Relaxed structures: P-3m1 CaZn2P2(0001) on R-3m KHoS2(0001)

2 cells of CaZn2P2(0001) on 2 of KHoS2(0001), with [11-20] along [11-20]; the film is strained by −0.1% and −0.1% in the plane and +0.2% along its normal. The learned potential PET-MAD placed the film on the substrate, for up to three pairs of terminations. DFT then relaxed up to 6 Å on each side of the interface, with the rest of the substrate held and the rest of the film rigid, and the same atoms of each slab alone.

The interface (8 Ca, 6 Ho, 6 K, 16 P, 12 S and 16 Zn atoms), relaxed in r2SCAN+rVV10:
64
Lattice="-1.9998 3.4637 0 -5.9993 -3.4637 0 0 0 61.44" pbc="T T F"
K -4.024 -0.015 6.509
S -5.997 -1.152 8.395
S -2.006 -1.157 8.36
Ho -1.986 1.16 9.848
Ho -4.02 -2.32 9.89
S -3.986 0.01 11.369
S -0.015 -0.007 11.37
K -5.999 -1.155 13.504
K -2 -1.155 13.504
S -4 -2.309 15.665
S -2 1.155 15.665
Ho -4 0 17.14
Ho 0 0 17.14
S -5.999 -1.155 18.615
S -2 -1.155 18.615
K -4 -2.309 20.776
K -2 1.155 20.776
S -7.989 0.003 22.93
S -3.985 0.006 22.951
Ho -6.007 -1.162 24.416
Ho -3.965 2.326 24.421
S -6.004 1.148 25.863
S -1.963 1.172 25.922
K -4.006 -0.009 27.657
Zn -1.798 1.264 29.818
Zn -5.85 1.233 30.084
P -3.821 2.405 30.299
P -5.833 -1.066 30.411
Ca -7.852 0.077 32.258
Ca -3.803 0.106 32.26
P -5.827 1.246 34.037
P -1.827 1.246 34.046
Zn -5.824 -1.061 34.743
Zn -3.824 2.403 34.743
Zn -5.824 1.248 36.554
Zn -1.824 1.248 36.554
P -5.824 -1.061 37.261
P -3.824 2.403 37.261
Ca -7.823 0.093 39.05
Ca -3.824 0.093 39.05
P -5.824 1.248 40.841
P -1.824 1.248 40.841
Zn -5.824 -1.061 41.547
Zn -3.824 2.403 41.547
Zn -5.824 1.248 43.358
Zn -1.824 1.248 43.358
P -5.824 -1.061 44.064
P -3.824 2.403 44.064
Ca -7.823 0.093 45.854
Ca -3.824 0.093 45.854
P -5.824 1.248 47.644
P -1.824 1.248 47.644
Zn -5.824 -1.061 48.35
Zn -3.824 2.403 48.35
Zn -5.824 1.248 50.161
Zn -1.824 1.248 50.161
P -5.826 -1.062 50.859
P -3.826 2.402 50.859
Ca -7.827 0.092 52.629
Ca -3.827 0.092 52.629
P -5.827 1.248 54.544
P -1.828 1.248 54.544
Zn -5.827 -1.061 54.898
Zn -3.827 2.402 54.898

The strained slab of P-3m1 CaZn2P2(0001) alone (8 Ca, 16 P and 16 Zn atoms), relaxed in r2SCAN+rVV10:
40
Lattice="-1.9998 3.4637 0 -5.9993 -3.4637 0 0 0 38.4" pbc="T T F"
Zn -5.809 1.253 6.75
Zn -1.81 1.253 6.75
P -5.806 -1.054 7.1
P -3.806 2.41 7.101
Ca -7.809 0.099 9.007
Ca -3.809 0.099 9.006
P -5.81 1.252 10.792
P -1.811 1.252 10.792
Zn -5.807 -1.055 11.492
Zn -3.807 2.408 11.492
Zn -5.807 1.254 13.303
Zn -1.808 1.254 13.303
P -5.807 -1.055 14.009
P -3.807 2.408 14.009
Ca -7.807 0.099 15.799
Ca -3.807 0.099 15.799
P -5.807 1.254 17.589
P -1.808 1.254 17.589
Zn -5.807 -1.055 18.295
Zn -3.807 2.408 18.295
Zn -5.807 1.254 20.106
Zn -1.808 1.254 20.106
P -5.807 -1.055 20.812
P -3.807 2.408 20.812
Ca -7.807 0.099 22.602
Ca -3.807 0.099 22.602
P -5.807 1.254 24.392
P -1.808 1.254 24.392
Zn -5.807 -1.055 25.098
Zn -3.807 2.408 25.098
Zn -5.807 1.254 26.91
Zn -1.808 1.254 26.91
P -5.809 -1.056 27.607
P -3.809 2.408 27.607
Ca -7.81 0.098 29.378
Ca -3.811 0.098 29.378
P -5.811 1.254 31.293
P -1.811 1.254 31.293
Zn -5.811 -1.055 31.647
Zn -3.811 2.408 31.647
